Relaxed crystal structures

TiSnO3 (R-3), relaxed in r2SCAN+U:
{"group": "R-3", "cell": {"a": 5.085, "c": 21.652}, "sites": [["Sn", "6c", 0, 0, 0.3987], ["Ti", "6c", 0, 0, 0.1681], ["O", "18f", 0.3338, 0.0219, 0.2158]]}

AgSbO3 (R-3), relaxed in r2SCAN+U:
{"group": "R-3", "cell": {"a": 5.341, "c": 16.776}, "sites": [["Ag", "6c", 0, 0, 0.3607], ["Sb", "6c", 0, 0, 0.1628], ["O", "18f", 0.3266, 0.0481, 0.2333]]}

LuYO3 (R-3), relaxed in r2SCAN+U:
{"group": "R-3", "cell": {"a": 5.706, "c": 14.97}, "sites": [["Y", "6c", 0, 0, 0.3596], ["Lu", "6c", 0, 0, 0.1439], ["O", "18f", 0.2969, 0.0069, 0.2491]]}

InTaO3 (R-3), relaxed in r2SCAN+U:
{"group": "R-3", "cell": {"a": 5.29, "c": 21.809}, "sites": [["In", "6c", 0, 0, 0.3834], ["Ta", "6c", 0, 0, 0.1704], ["O", "18f", 0.3357, 0.0427, 0.2166]]}

HgNbO3 (R-3), relaxed in r2SCAN+U:
{"group": "R-3", "cell": {"a": 5.386, "c": 25.46}, "sites": [["Hg", "6c", 0, 0, 0.05], ["Nb", "6c", 0, 0, 0.1789], ["O", "18f", 0.3493, 0.0957, 0.2123]]}

HgTaO3 (R-3), relaxed in r2SCAN+U:
{"group": "R-3", "cell": {"a": 5.377, "c": 25.52}, "sites": [["Hg", "6c", 0, 0, 0.0498], ["Ta", "6c", 0, 0, 0.1773], ["O", "18f", 0.3496, 0.0946, 0.212]]}

HgVO3 (R-3), relaxed in r2SCAN+U:
{"group": "R-3", "cell": {"a": 4.968, "c": 24.959}, "sites": [["Hg", "6c", 0, 0, 0.051], ["V", "6c", 0, 0, 0.1812], ["O", "18f", 0.3402, 0.0595, 0.2102]]}

InTiO3 (R-3), no spin, relaxed in r2SCAN+U:
{"group": "R-3", "cell": {"a": 5.26, "c": 23.388}, "sites": [["In", "6c", 0, 0, 0.0575], ["Ti", "6c", 0, 0, 0.182], ["O", "18f", 0.3462, 0.078, 0.2166]]}

AgNbO3 (R-3), relaxed in r2SCAN+U:
{"group": "R-3", "cell": {"a": 5.358, "c": 16.285}, "sites": [["Ag", "6c", 0, 0, 0.3594], ["Nb", "6c", 0, 0, 0.1504], ["O", "18f", 0.3227, 0.0522, 0.2351]]}
